Relaxed point defects in O7Mg6 (P-3m1)

Each is one defect in a periodic cell, named by the atoms that it adds and removes. Nearby atoms may have rearranged, and its site needn't be the most stable one. Unless it was free, the lattice is the bulk crystal's, which may come from another functional.

One O vacancy (Mg54O62, charge +2), loosely relaxed in r2SCAN:
116
Lattice="9.0228 0 0 4.5114 7.814 0 0 0 15.6154" pbc="T T T"
O 4.51 2.604 0.72
O 7.521 2.601 0.731
O 10.521 2.602 0.73
O 6.013 5.213 0.729
O 9.021 5.208 0.74
O 12.029 5.213 0.73
O 4.51 7.813 0.73
O 7.513 7.811 0.731
O 10.529 7.811 0.73
Mg 3.006 1.737 1.722
Mg 6.013 1.736 1.723
Mg 9.022 1.732 1.736
Mg 4.51 4.34 1.722
Mg 7.517 4.34 1.727
Mg 10.526 4.34 1.728
Mg 6.01 6.946 1.736
Mg 9.022 6.946 1.727
Mg 12.033 6.947 1.735
O 1.501 0.866 2.993
O 4.51 0.864 2.96
O 7.521 0.867 2.992
O 3.005 3.475 2.96
O 6.018 3.475 2.96
O 9.021 3.467 2.992
O 4.51 6.08 2.992
O 7.514 6.08 2.992
O 10.531 6.081 2.991
Mg 3.024 0.001 4.139
Mg 5.997 0.002 4.138
Mg 1.514 2.62 4.137
Mg 4.512 2.605 4.13
Mg 7.508 2.619 4.138
Mg 2.999 5.194 4.139
Mg 6.022 5.194 4.138
Mg 0 0 4.177
Mg 9.023 5.21 4.169
O 3.039 1.756 5.359
O 5.983 1.755 5.362
O 4.511 4.304 5.36
O 7.511 4.337 5.404
O 10.533 4.336 5.405
O 9.023 6.954 5.405
O 9.023 1.692 5.469
O 5.975 6.967 5.468
O 12.067 6.968 5.465
Mg 1.651 0.952 6.47
Mg 7.374 0.952 6.472
Mg 4.51 5.909 6.471
Mg 4.51 0.875 6.574
Mg 3.013 3.47 6.575
Mg 6.01 3.471 6.574
Mg 9.022 3.474 6.59
Mg 7.519 6.078 6.589
Mg 10.527 6.077 6.589
O 2.954 0 7.807
O 6.068 0.001 7.804
O 1.477 2.558 7.805
O 4.513 2.605 7.793
O 7.545 2.559 7.806
O 9.022 5.21 7.819
O 3.034 5.256 7.807
O 5.988 5.257 7.806
Mg 3.007 1.737 9.022
Mg 6.016 1.735 9.023
Mg 4.511 4.342 9.022
Mg 7.525 4.345 9.037
Mg 10.52 4.344 9.036
Mg 9.025 6.939 9.038
Mg 9.023 1.905 9.139
Mg 6.16 6.863 9.14
Mg 11.884 6.863 9.139
O 1.466 0.848 10.147
O 7.56 0.846 10.145
O 4.511 6.125 10.143
O 4.511 0.862 10.206
O 3 3.478 10.206
O 6.023 3.478 10.206
O 9.023 3.51 10.252
O 7.55 6.06 10.25
O 10.498 6.058 10.252
Mg 0.001 0 11.436
Mg 4.511 2.605 11.441
Mg 5.997 0 11.472
Mg 1.513 2.621 11.474
Mg 7.51 2.621 11.474
Mg 2.999 5.194 11.475
Mg 6.025 5.195 11.473
Mg 9.022 5.211 11.48
Mg 7.537 7.813 11.473
O 3.003 1.734 12.621
O 6.021 1.734 12.62
O 9.023 1.735 12.619
O 4.514 4.347 12.62
O 6.014 6.948 12.62
O 12.032 6.948 12.618
O 7.517 4.34 12.651
O 10.528 4.341 12.651
O 9.024 6.95 12.652
Mg 1.501 0.868 13.877
Mg 4.512 0.869 13.885
Mg 7.524 0.867 13.877
Mg 3.008 3.475 13.884
Mg 6.018 3.474 13.885
Mg 9.024 3.474 13.891
Mg 4.512 6.083 13.876
Mg 7.521 6.079 13.891
Mg 10.528 6.079 13.891
O 0.002 0.001 14.882
O 3.005 0.004 14.882
O 6.021 0.004 14.882
O 1.505 2.602 14.882
O 4.513 2.607 14.872
O 7.521 2.602 14.882
O 3.013 5.213 14.882
O 6.013 5.213 14.881
O 9.025 5.211 14.892

One O vacancy (Mg54O62, charge -2, atomic moments summing to 1.8 μB), loosely relaxed in r2SCAN:
116
Lattice="9.0228 0 0 4.5114 7.814 0 0 0 15.6154" pbc="T T T"
O 3.007 0.015 0.714
O 1.528 2.599 0.723
O 4.488 2.601 0.72
O 3.013 5.193 0.737
O 5.992 5.196 0.721
O 10.505 7.809 0.733
O 7.489 2.576 0.985
O 9.023 5.212 0.988
Mg 9.01 1.701 1.609
Mg 5.962 6.965 1.595
Mg 3.007 1.737 1.737
Mg 5.998 1.737 1.738
Mg 4.514 4.321 1.744
Mg 7.533 4.321 1.709
Mg 9.003 6.92 1.743
Mg 12.024 6.948 1.675
Mg 10.493 4.339 1.752
O 1.469 0.848 2.891
O 4.503 6.106 2.9
O 7.535 0.792 2.975
O 4.496 0.869 2.979
O 3.006 3.466 2.984
O 5.958 3.492 3.036
O 7.471 6.106 3.026
O 10.562 6.096 3.04
O 9.058 3.454 3.087
Mg 7.53 2.598 4.13
Mg 13.528 7.808 4.142
Mg 4.506 2.607 4.177
Mg 10.51 2.603 4.168
Mg 6.014 5.223 4.153
Mg 9.017 5.207 4.159
Mg 12.021 5.219 4.17
Mg 7.499 7.798 4.153
Mg 10.535 7.801 4.168
O 2.995 1.73 5.372
O 6.015 1.729 5.387
O 9.023 1.716 5.399
O 7.509 4.343 5.41
O 10.535 4.343 5.421
O 4.499 4.354 5.391
O 12.039 6.945 5.409
O 5.995 6.954 5.389
O 9.02 6.95 5.403
Mg 1.497 0.867 6.588
Mg 4.508 0.865 6.584
Mg 7.52 0.868 6.588
Mg 3.001 3.478 6.59
Mg 6.016 3.476 6.583
Mg 9.018 3.474 6.587
Mg 4.504 6.08 6.591
Mg 7.516 6.077 6.587
Mg 10.527 6.076 6.595
O 0 0 7.809
O 3.001 0.002 7.786
O 6.015 0.001 7.799
O 1.502 2.602 7.798
O 4.505 2.606 7.777
O 7.519 2.603 7.798
O 6.008 5.219 7.797
O 9.022 5.213 7.81
O 12.031 5.212 7.811
Mg 3.004 1.735 9.005
Mg 6.015 1.742 9.011
Mg 9.02 1.738 9.026
Mg 4.511 4.344 9.008
Mg 7.515 4.341 9.028
Mg 10.527 4.341 9.027
Mg 6.015 6.952 9.019
Mg 9.019 6.952 9.022
Mg 12.031 6.951 9.022
O 1.504 0.864 10.21
O 4.504 0.879 10.165
O 7.525 0.863 10.22
O 3.017 3.47 10.184
O 6 3.477 10.173
O 9.028 3.463 10.205
O 4.509 6.09 10.228
O 7.506 6.098 10.194
O 10.544 6.09 10.214
Mg 3.006 0.019 11.443
Mg 6.019 0.026 11.448
Mg 1.514 2.592 11.449
Mg 4.507 2.608 11.412
Mg 5.998 5.214 11.443
Mg 9.024 5.215 11.446
Mg 0.005 0.005 11.479
Mg 7.511 2.59 11.487
Mg 3.027 5.211 11.454
O 7.481 4.374 12.506
O 3.014 1.743 12.615
O 5.951 1.737 12.55
O 9.084 1.685 12.638
O 4.509 4.342 12.62
O 10.58 4.325 12.564
O 9.027 7 12.556
O 5.996 6.962 12.695
O 12.065 6.966 12.712
Mg 4.532 0.879 13.829
Mg 3.018 3.478 13.837
Mg 6.029 3.463 13.838
Mg 9.024 3.493 13.886
Mg 7.542 6.056 13.857
Mg 10.527 6.077 13.867
Mg 1.452 0.838 13.994
Mg 4.525 6.166 14.03
Mg 7.631 0.824 14.092
O 7.521 2.612 14.602
O 9.043 5.228 14.606
O 3.031 0.01 14.865
O 6.01 0.002 14.885
O 1.541 2.609 14.876
O 4.503 2.606 14.87
O 3.021 5.199 14.887
O 6.016 5.2 14.873
O 4.551 7.785 15.511

One O vacancy (Mg54O62, charge -1, atomic moments summing to 0.9 μB), loosely relaxed in r2SCAN:
116
Lattice="9.0228 0 0 4.5114 7.814 0 0 0 15.6154" pbc="T T T"
O 3.016 0.016 0.725
O 6.004 0.014 0.725
O 1.521 2.604 0.725
O 4.509 2.604 0.72
O 7.497 2.602 0.725
O 3.016 5.193 0.724
O 6.003 5.193 0.725
O 9.02 5.207 0.982
Mg 9.02 1.686 1.608
Mg 5.971 6.97 1.609
Mg 12.079 6.974 1.6
Mg 3.014 1.74 1.738
Mg 6.005 1.74 1.738
Mg 4.51 4.331 1.738
Mg 7.536 4.35 1.741
Mg 10.506 4.353 1.742
Mg 9.021 6.921 1.742
O 1.476 0.854 2.894
O 7.545 0.851 2.894
O 4.51 6.109 2.894
O 4.511 0.875 2.972
O 9.022 3.426 3.025
O 3.013 3.47 2.973
O 6.008 3.47 2.972
O 7.476 6.1 3.024
O 10.565 6.1 3.023
Mg 0 0 4.131
Mg 4.511 2.604 4.171
Mg 7.534 2.601 4.153
Mg 10.509 2.601 4.155
Mg 6.019 5.225 4.155
Mg 9.022 5.21 4.157
Mg 12.024 5.227 4.154
Mg 7.507 7.801 4.154
Mg 10.536 7.801 4.154
O 2.999 1.732 5.37
O 6.024 1.732 5.372
O 9.021 1.721 5.385
O 7.515 4.338 5.399
O 10.529 4.339 5.4
O 4.509 4.351 5.37
O 9.021 6.95 5.401
O 6.001 6.953 5.386
O 12.043 6.954 5.384
Mg 1.498 0.866 6.584
Mg 4.51 0.865 6.582
Mg 7.523 0.865 6.587
Mg 3.002 3.474 6.583
Mg 6.018 3.477 6.582
Mg 9.021 3.473 6.59
Mg 4.509 6.082 6.585
Mg 7.517 6.076 6.589
Mg 10.527 6.078 6.588
O 0.001 -0.001 7.811
O 3.002 0.001 7.8
O 6.018 0.001 7.8
O 1.501 2.6 7.801
O 4.512 2.606 7.779
O 7.518 2.601 7.801
O 3.009 5.212 7.8
O 6.009 5.213 7.801
O 9.023 5.21 7.812
Mg 3.008 1.738 9.006
Mg 6.013 1.736 9.007
Mg 9.021 1.733 9.022
Mg 4.51 4.34 9.009
Mg 7.515 4.342 9.021
Mg 10.528 4.339 9.024
Mg 6.012 6.946 9.023
Mg 9.021 6.949 9.023
Mg 12.033 6.948 9.021
O 1.498 0.865 10.234
O 4.51 0.88 10.193
O 7.524 0.865 10.235
O 3.016 3.467 10.194
O 6.008 3.468 10.192
O 9.019 3.457 10.22
O 4.51 6.085 10.235
O 7.505 6.086 10.222
O 10.54 6.086 10.218
Mg 6.018 0.015 11.448
Mg 4.512 2.606 11.42
Mg 3.021 5.206 11.449
Mg 5.998 5.206 11.449
Mg 0 0.001 11.479
Mg 3.001 0.016 11.451
Mg 1.512 2.593 11.45
Mg 7.507 2.593 11.451
Mg 9.024 5.209 11.45
O 3.013 1.741 12.624
O 6.01 1.738 12.628
O 4.51 4.337 12.628
O 7.475 4.318 12.569
O 10.57 4.315 12.569
O 9.021 6.997 12.568
O 9.022 1.699 12.717
O 5.982 6.964 12.716
O 12.061 6.965 12.715
Mg 4.509 0.871 13.841
Mg 3.01 3.472 13.842
Mg 6.015 3.473 13.842
Mg 9.023 3.493 13.874
Mg 7.534 6.069 13.873
Mg 10.511 6.069 13.871
Mg 1.438 0.832 14.019
Mg 7.574 0.837 14.008
Mg 4.51 6.147 14.011
O 9.023 5.212 14.611
O 3.016 0.011 14.878
O 6.004 0.011 14.877
O 1.518 2.609 14.878
O 4.513 2.605 14.87
O 7.507 2.61 14.878
O 3.011 5.196 14.877
O 6.011 5.198 14.878
O 0.001 0 15.595

One O vacancy (Mg54O62, charge -3, atomic moments summing to 0.9 μB), loosely relaxed in r2SCAN:
116
Lattice="9.0228 0 0 4.5114 7.814 0 0 0 15.6154" pbc="T T T"
O 13.459 7.805 0.477
O 1.522 2.562 0.743
O 4.492 2.575 0.734
O 3.002 5.177 0.734
O 5.983 5.173 0.714
O 7.5 7.796 0.69
O 10.477 7.768 0.778
O 7.48 2.426 0.984
O 8.993 5.113 0.994
Mg 5.915 6.966 1.607
Mg 3.005 1.695 1.737
Mg 7.499 4.196 1.665
Mg 4.501 4.307 1.744
Mg 8.965 6.846 1.717
Mg 12.061 6.933 1.731
Mg 5.98 1.712 1.844
Mg 9.019 1.693 1.803
Mg 10.503 4.31 1.753
O 1.491 0.844 2.971
O 4.486 0.85 2.997
O 3.003 3.448 2.986
O 5.956 3.468 3.038
O 4.5 6.054 2.961
O 7.466 6.09 3.028
O 10.553 6.062 3.039
O 7.511 0.774 3.087
O 9.055 3.402 3.103
Mg 6.012 5.205 4.15
Mg 9.005 5.179 4.142
Mg 1.501 2.588 4.197
Mg 4.496 2.599 4.191
Mg 7.518 2.578 4.181
Mg 12.021 5.199 4.177
Mg 4.502 7.777 4.187
Mg 7.496 7.783 4.157
Mg 10.523 7.769 4.187
O 3.001 1.725 5.378
O 6.002 1.724 5.4
O 9.022 1.707 5.418
O 4.497 4.339 5.393
O 7.508 4.33 5.405
O 10.531 4.333 5.412
O 5.995 6.939 5.389
O 9.018 6.934 5.388
O 12.032 6.921 5.423
Mg 1.492 0.862 6.592
Mg 4.513 0.86 6.588
Mg 7.516 0.864 6.606
Mg 3 3.473 6.584
Mg 6.014 3.47 6.595
Mg 9.016 3.463 6.598
Mg 4.504 6.076 6.589
Mg 7.513 6.071 6.585
Mg 10.524 6.074 6.588
O 3.005 0.003 7.741
O 6.02 0.002 7.784
O 9.016 0 7.793
O 1.51 2.607 7.77
O 4.498 2.611 7.753
O 7.516 2.603 7.801
O 6.004 5.221 7.765
O 9.024 5.215 7.771
O 12.029 5.214 7.788
Mg 3.01 1.736 8.964
Mg 4.507 4.36 8.977
Mg 10.523 4.358 8.991
Mg 6.02 6.959 8.988
Mg 9.021 6.96 8.991
Mg 12.029 6.967 9.018
Mg 6.03 1.767 9.057
Mg 9.012 1.759 9.065
Mg 7.516 4.325 9.059
O 1.547 0.86 10.116
O 4.486 0.879 10.099
O 3.014 3.497 10.15
O 5.947 3.53 10.115
O 9.075 3.516 10.146
O 7.511 6.121 10.137
O 7.527 0.86 10.216
O 4.513 6.098 10.18
O 10.535 6.096 10.169
Mg 4.493 2.644 11.345
Mg 3.027 0.039 11.375
Mg 6.032 0.043 11.445
Mg 1.547 2.645 11.354
Mg 6.002 5.214 11.375
Mg 9.02 5.226 11.404
Mg 12.035 5.227 11.413
Mg 9.016 0.007 11.454
Mg 7.568 2.464 11.954
O 5.775 1.743 12.434
O 9.324 1.672 12.43
O 7.476 4.517 12.442
O 9.024 7.015 12.526
O 3.033 1.775 12.581
O 10.584 4.345 12.562
O 4.502 4.368 12.602
O 12.058 6.879 12.597
O 5.991 6.973 12.666
Mg 1.556 0.944 13.743
Mg 4.564 0.902 13.782
Mg 3.023 3.491 13.824
Mg 6.017 3.49 13.811
Mg 4.489 6.109 13.839
Mg 7.535 6.091 13.803
Mg 10.566 6.156 13.819
Mg 9.097 3.594 13.895
O 7.593 2.534 14
O 9.063 5.339 14.613
O 2.991 0.055 14.836
O 6.041 0.052 14.914
O 1.518 2.59 14.891
O 4.523 2.619 14.88
O 3.03 5.23 14.883
O 5.99 5.247 14.86
Mg 7.634 1.158 15.175

One interstitial Mg atom (Mg55O63, charge +1, atomic moments summing to 0.9 μB), loosely relaxed in r2SCAN:
118
Lattice="9.0228 0 0 4.5114 7.814 0 0 0 15.6154" pbc="T T T"
Mg 1.503 1.037 0.072
O 6.014 0.002 0.735
O 4.498 2.595 0.742
O 7.529 2.595 0.743
O 3.012 5.217 0.74
O 6.014 5.219 0.739
O 9.017 5.216 0.741
O 0.019 0.007 0.762
O 2.988 0.008 0.762
O 1.503 2.58 1.077
Mg 6.012 1.741 1.752
Mg 4.51 4.339 1.76
Mg 7.52 4.342 1.762
Mg 10.526 4.366 1.791
Mg 9.041 6.937 1.783
Mg 12.011 6.939 1.783
Mg 6.015 6.849 1.912
Mg 3.093 1.821 1.97
Mg 8.937 1.82 1.972
O 1.506 0.824 3.021
O 4.522 0.866 3.004
O 7.507 0.869 3.005
O 6.017 3.475 2.986
O 4.506 6.075 3
O 7.524 6.078 3.001
O 10.528 6.084 2.996
O 3.049 3.506 3.066
O 8.981 3.504 3.065
Mg 6.014 0.006 4.213
Mg 4.537 2.626 4.246
Mg 3.016 5.213 4.223
Mg 6.016 5.192 4.235
Mg 9.015 5.212 4.218
Mg 7.527 7.804 4.244
Mg 13.527 7.804 4.239
Mg 7.495 2.629 4.251
Mg 10.527 2.63 4.252
O 3.013 1.739 5.406
O 6.016 1.745 5.41
O 9.021 1.734 5.405
O 4.525 4.345 5.425
O 7.509 4.35 5.425
O 10.525 4.353 5.413
O 6.014 6.94 5.408
O 9.025 6.942 5.401
O 12.031 6.949 5.399
Mg 1.506 0.868 6.611
Mg 4.515 0.866 6.609
Mg 7.517 0.868 6.611
Mg 3.007 3.479 6.615
Mg 6.019 3.479 6.635
Mg 9.021 3.476 6.613
Mg 4.511 6.077 6.614
Mg 7.516 6.078 6.615
Mg 10.53 6.08 6.603
O 0.002 -0.001 7.805
O 1.503 2.603 7.803
O 4.512 2.604 7.807
O 7.522 2.604 7.806
O 3.01 5.212 7.801
O 6.014 5.214 7.815
O 9.023 5.212 7.802
O 7.522 7.813 7.802
O 10.527 7.812 7.791
Mg 3.01 1.734 8.994
Mg 6.02 1.729 8.996
Mg 9.019 1.737 8.996
Mg 4.512 4.345 9.006
Mg 7.517 4.341 9.005
Mg 10.531 4.352 8.986
Mg 6.019 6.941 8.999
Mg 9.037 6.942 8.986
Mg 12.018 6.939 8.984
O 1.503 0.86 10.204
O 4.532 0.861 10.182
O 7.504 0.854 10.187
O 3.015 3.48 10.188
O 6.014 3.467 10.215
O 9.021 3.486 10.188
O 4.505 6.074 10.203
O 7.53 6.068 10.203
O 10.528 6.081 10.201
Mg 10.528 2.665 11.322
Mg 7.58 7.784 11.325
Mg 13.48 7.784 11.334
Mg 4.523 2.603 11.395
Mg 7.51 2.604 11.389
Mg 6.016 5.195 11.403
Mg 9.03 5.21 11.406
Mg 12.028 5.207 11.401
Mg 10.525 7.806 11.404
O 3.065 1.704 12.509
O 8.967 1.709 12.511
O 6.019 1.733 12.623
O 4.515 4.333 12.63
O 7.518 4.332 12.629
O 10.529 4.371 12.579
O 6.02 6.913 12.588
O 9.016 6.942 12.633
O 12.037 6.94 12.631
Mg 1.506 0.89 13.341
Mg 4.534 0.869 13.82
Mg 7.502 0.867 13.821
Mg 3.011 3.475 13.823
Mg 9.027 3.477 13.824
Mg 4.506 6.042 13.834
Mg 7.532 6.04 13.837
Mg 6.018 3.458 13.872
Mg 10.528 6.067 13.856
O 1.507 2.484 14.52
O 4.495 2.584 14.887
O 7.543 2.583 14.888
O 3.008 5.201 14.887
O 6.018 5.217 14.886
O 9.029 5.2 14.888
O 4.541 7.808 14.863
O 7.494 7.81 14.863
O 10.529 7.809 14.882

One interstitial O atom (Mg54O64, charge +2, atomic moments summing to 1.8 μB), loosely relaxed in r2SCAN:
118
Lattice="9.0228 0 0 4.5114 7.814 0 0 0 15.6154" pbc="T T T"
O 13.12 7.576 0.253
O 3.143 0.025 0.726
O 6.017 0.017 0.711
O 4.542 2.624 0.712
O 7.565 2.599 0.719
O 1.596 2.699 0.723
O 3.027 5.208 0.706
O 9.051 5.221 0.726
O 6.041 5.253 0.721
O 0.644 0.368 0.853
Mg 6.043 1.746 1.783
Mg 3.046 1.753 1.824
Mg 4.537 4.363 1.782
Mg 7.539 4.35 1.783
Mg 10.554 4.38 1.813
Mg 9.072 6.945 1.813
Mg 12.001 6.93 1.849
Mg 9.068 1.847 1.926
Mg 6.14 6.929 1.925
O 4.557 0.881 2.976
O 7.559 0.877 2.95
O 3.043 3.503 2.971
O 6.044 3.488 2.959
O 9.051 3.52 2.993
O 4.54 6.108 2.95
O 7.576 6.075 2.994
O 10.55 6.089 2.982
O 1.602 0.924 3.07
Mg 0.039 0.022 4.229
Mg 6.04 0.02 4.232
Mg 4.542 2.622 4.221
Mg 7.536 2.627 4.234
Mg 3.037 5.217 4.23
Mg 6.046 5.21 4.234
Mg 9.046 5.221 4.24
Mg 3.054 0.032 4.255
Mg 1.557 2.627 4.255
O 3.049 1.759 5.42
O 6.044 1.752 5.388
O 9.044 1.755 5.393
O 4.541 4.359 5.387
O 7.538 4.35 5.398
O 10.555 4.356 5.399
O 6.04 6.952 5.394
O 9.051 6.962 5.398
O 12.057 6.957 5.384
Mg 1.522 0.878 6.623
Mg 4.535 0.883 6.625
Mg 7.541 0.878 6.612
Mg 3.035 3.484 6.623
Mg 6.033 3.482 6.62
Mg 9.039 3.48 6.617
Mg 4.532 6.089 6.616
Mg 7.536 6.087 6.616
Mg 10.543 6.088 6.617
O 0.011 0.007 7.805
O 3.019 0.007 7.808
O 6.032 0.01 7.804
O 1.518 2.612 7.808
O 4.53 2.613 7.812
O 7.532 2.61 7.805
O 3.021 5.216 7.802
O 6.03 5.216 7.805
O 9.031 5.212 7.798
Mg 3.016 1.74 9.007
Mg 6.022 1.744 9.004
Mg 9.032 1.74 9.001
Mg 4.521 4.345 8.999
Mg 7.529 4.345 8.998
Mg 10.528 4.343 8.997
Mg 9.026 6.944 8.992
Mg 12.038 6.947 8.997
Mg 6.021 6.95 9.002
O 1.506 0.869 10.223
O 4.507 0.863 10.221
O 7.518 0.875 10.212
O 3.006 3.471 10.221
O 6.021 3.478 10.219
O 9.025 3.475 10.217
O 4.517 6.069 10.213
O 7.524 6.078 10.216
O 10.51 6.07 10.197
Mg 4.508 2.6 11.385
Mg 7.522 2.618 11.376
Mg 10.521 2.601 11.4
Mg 6.031 5.207 11.378
Mg 9.019 5.206 11.395
Mg 12.005 5.205 11.363
Mg 7.511 7.809 11.401
Mg 10.511 7.797 11.364
Mg 13.527 7.809 11.377
O 5.982 1.752 12.624
O 9.012 1.75 12.625
O 4.509 4.306 12.622
O 10.521 4.333 12.644
O 6.022 6.93 12.628
O 9.012 6.943 12.644
O 11.971 6.912 12.55
O 2.993 1.727 12.662
O 7.516 4.337 12.652
Mg 7.421 0.9 13.693
Mg 4.491 5.981 13.694
Mg 1.488 0.859 13.836
Mg 4.493 0.861 13.812
Mg 2.998 3.462 13.809
Mg 6.021 3.477 13.824
Mg 9.023 3.476 13.818
Mg 7.522 6.073 13.819
Mg 10.521 6.075 13.805
O 13.358 7.718 14.525
O 4.504 2.597 14.896
O 7.534 2.577 14.895
O 10.522 2.608 14.925
O 5.996 5.232 14.897
O 9.019 5.206 14.904
O 12.01 5.191 14.886
O 7.512 7.801 14.928
O 10.5 7.807 14.889

One interstitial O atom (Mg54O64, charge -2), relaxed in r2SCAN:
118
Lattice="9.0228 0 0 4.5114 7.814 0 0 0 15.6154" pbc="T T T"
O 1.518 2.596 0.73
O 4.519 2.6 0.727
O 7.531 2.607 0.734
O 6.029 5.202 0.734
O 9.027 5.199 0.734
O 12.036 5.225 0.693
O 7.526 7.811 0.728
O 10.554 7.798 0.688
O 13.523 7.8 0.694
Mg 6.034 1.714 1.72
Mg 9.027 1.715 1.73
Mg 10.547 4.348 1.729
Mg 4.508 4.353 1.723
Mg 6.003 6.945 1.726
Mg 9.052 6.943 1.722
Mg 3.022 1.73 1.843
Mg 7.528 4.337 1.769
Mg 12.038 6.941 1.753
O 4.647 0.794 2.833
O 3.02 3.604 2.845
O 1.4 0.797 2.852
O 7.53 0.867 2.957
O 6.04 3.479 2.96
O 9.023 3.474 2.967
O 4.521 6.074 2.958
O 7.527 6.059 2.961
O 10.533 6.071 2.957
Mg 4.573 2.635 4.12
Mg 10.506 2.615 4.145
Mg 7.523 7.754 4.127
Mg 0.009 0.001 4.168
Mg 6.018 0 4.16
Mg 7.532 2.598 4.203
Mg 3.013 5.203 4.163
Mg 6.02 5.209 4.202
Mg 9.035 5.205 4.204
O 3.046 1.722 4.609
O 6.039 1.737 5.381
O 9.016 1.73 5.392
O 7.526 4.338 5.405
O 4.526 4.359 5.383
O 10.53 4.352 5.389
O 6.008 6.928 5.386
O 9.036 6.93 5.381
O 12.033 6.944 5.382
Mg 1.442 0.812 6.62
Mg 4.551 0.852 6.568
Mg 7.515 0.878 6.616
Mg 3.026 3.552 6.6
Mg 4.52 6.072 6.618
Mg 10.515 6.076 6.616
Mg 6.023 3.478 6.664
Mg 9.029 3.469 6.671
Mg 7.518 6.071 6.664
O 2.985 1.75 6.892
O 7.513 2.593 7.834
O 6.004 5.216 7.836
O 9.028 5.22 7.835
O 12.027 5.237 7.824
O 10.536 7.808 7.818
O 13.502 7.799 7.827
O 4.777 2.773 8.011
O 10.239 2.763 8.047
O 7.498 7.498 8.015
Mg 2.99 1.75 8.813
Mg 7.516 4.341 9.048
Mg 12.021 6.948 9.017
Mg 6.029 1.753 9.052
Mg 8.982 1.751 9.068
Mg 4.535 4.361 9.06
Mg 10.491 4.364 9.062
Mg 6.006 6.913 9.065
Mg 9.012 6.926 9.051
O 1.471 0.855 10.273
O 4.527 0.858 10.264
O 7.51 0.868 10.255
O 3.002 3.502 10.265
O 6.045 3.497 10.337
O 8.974 3.5 10.347
O 7.512 6.037 10.337
O 4.504 6.079 10.257
O 10.522 6.082 10.253
Mg 3.001 0.011 11.405
Mg 6.008 0.003 11.432
Mg 9.019 0.002 11.437
Mg 1.504 2.603 11.406
Mg 4.499 2.604 11.405
Mg 12.026 5.208 11.435
Mg 7.511 2.624 11.471
Mg 6.025 5.203 11.471
Mg 9.002 5.206 11.469
O 3.004 1.738 12.648
O 12.027 6.947 12.632
O 6.012 1.736 12.661
O 9.016 1.735 12.664
O 4.506 4.347 12.663
O 7.514 4.344 12.716
O 10.524 4.346 12.663
O 6.007 6.947 12.665
O 9.022 6.948 12.661
Mg 7.517 0.872 13.85
Mg 10.523 6.079 13.849
Mg 1.504 0.873 13.861
Mg 4.508 0.872 13.86
Mg 3.004 3.474 13.861
Mg 6.008 3.474 13.875
Mg 9.024 3.474 13.875
Mg 4.509 6.081 13.852
Mg 7.516 6.085 13.875
O 12.028 5.226 14.845
O 10.538 7.809 14.841
O 13.522 7.812 14.847
O 3.006 0.007 14.877
O 4.506 2.606 14.875
O 7.516 2.603 14.885
O 10.527 2.607 14.879
O 6.009 5.215 14.885
O 9.025 5.215 14.885

One interstitial O atom (Mg54O64, charge -4, atomic moments summing to 1.8 μB), loosely relaxed in r2SCAN:
118
Lattice="9.0228 0 0 4.5114 7.814 0 0 0 15.6154" pbc="T T T"
O 6.036 0.004 0.642
O 8.988 0.003 0.646
O 12.025 5.244 0.622
O 3.001 0.038 0.726
O 1.51 2.588 0.71
O 4.5 2.592 0.709
O 7.517 2.593 0.71
O 6.021 5.203 0.98
O 9.007 5.2 0.983
Mg 6.03 1.721 1.712
Mg 9.004 1.72 1.717
Mg 4.493 4.38 1.68
Mg 10.535 4.378 1.681
Mg 5.986 6.937 1.712
Mg 9.041 6.933 1.707
Mg 7.514 4.354 1.768
Mg 12.023 6.938 1.755
Mg 3.008 1.744 1.905
O 1.199 0.699 2.803
O 4.819 0.695 2.792
O 3.006 3.827 2.768
O 7.517 0.877 2.987
O 6.04 3.434 3.046
O 8.998 3.434 3.047
O 4.477 6.095 3.044
O 10.553 6.094 3.045
O 7.516 6.095 3.112
O 3.014 1.75 3.831
Mg 12.027 5.216 4.132
Mg 10.538 7.804 4.139
Mg 13.515 7.803 4.141
Mg 4.578 2.624 4.178
Mg 7.52 2.582 4.178
Mg 10.465 2.618 4.178
Mg 5.997 5.221 4.154
Mg 9.037 5.22 4.154
Mg 7.513 7.77 4.211
O 6.029 1.726 5.442
O 9.007 1.725 5.441
O 4.512 4.339 5.433
O 10.522 4.339 5.434
O 12.026 6.95 5.442
O 7.518 4.329 5.454
O 5.999 6.94 5.456
O 9.034 6.94 5.458
O 3.001 1.713 6.131
Mg 7.52 0.866 6.594
Mg 3.005 3.499 6.646
Mg 6.01 3.469 6.618
Mg 9.028 3.466 6.619
Mg 4.513 6.072 6.584
Mg 7.516 6.08 6.619
Mg 10.522 6.069 6.587
Mg 1.457 0.839 6.662
Mg 4.55 0.842 6.66
O 7.516 2.597 7.834
O 3.01 5.215 7.825
O 6.008 5.207 7.835
O 9.024 5.207 7.834
O 10.54 7.808 7.836
O 13.52 7.804 7.843
O 4.613 2.659 7.929
O 10.423 2.656 7.934
O 7.516 7.691 7.952
Mg 3.008 1.736 8.934
Mg 6.024 1.75 9.033
Mg 9.011 1.751 9.033
Mg 4.53 4.338 9.036
Mg 7.518 4.341 9.028
Mg 10.508 4.339 9.031
Mg 6.023 6.922 9.043
Mg 9.017 6.925 9.04
Mg 12.028 6.941 9.006
O 1.492 0.873 10.214
O 4.522 0.873 10.213
O 7.52 0.87 10.213
O 3.007 3.47 10.192
O 6.029 3.473 10.228
O 9.01 3.475 10.226
O 4.508 6.079 10.203
O 7.521 6.054 10.241
O 10.53 6.077 10.202
Mg 0.005 0.005 11.418
Mg 3.009 0.007 11.415
Mg 6.012 0.004 11.415
Mg 1.51 2.606 11.411
Mg 4.505 2.605 11.412
Mg 7.521 2.615 11.426
Mg 3.009 5.2 11.407
Mg 6.031 5.2 11.462
Mg 9.011 5.2 11.463
O 4.473 4.317 12.536
O 7.522 4.285 12.533
O 10.57 4.315 12.537
O 6.013 7.005 12.549
O 9.028 7.004 12.549
O 3.007 1.737 12.604
O 6.019 1.738 12.6
O 9.023 1.739 12.604
O 12.032 6.956 12.564
Mg 7.523 0.885 13.823
Mg 3.012 3.487 13.847
Mg 4.524 6.087 13.824
Mg 10.523 6.086 13.822
Mg 1.509 0.863 13.859
Mg 4.514 0.863 13.856
Mg 6.023 3.496 13.868
Mg 9.021 3.499 13.87
Mg 7.525 6.067 13.924
O 5.988 5.222 14.59
O 9.062 5.223 14.589
O 6.054 0.008 14.784
O 8.994 0.01 14.789
O 4.509 2.597 14.849
O 12.035 5.248 14.768
O 3.012 0.035 14.869
O 1.515 2.598 14.851
O 7.523 2.59 14.86
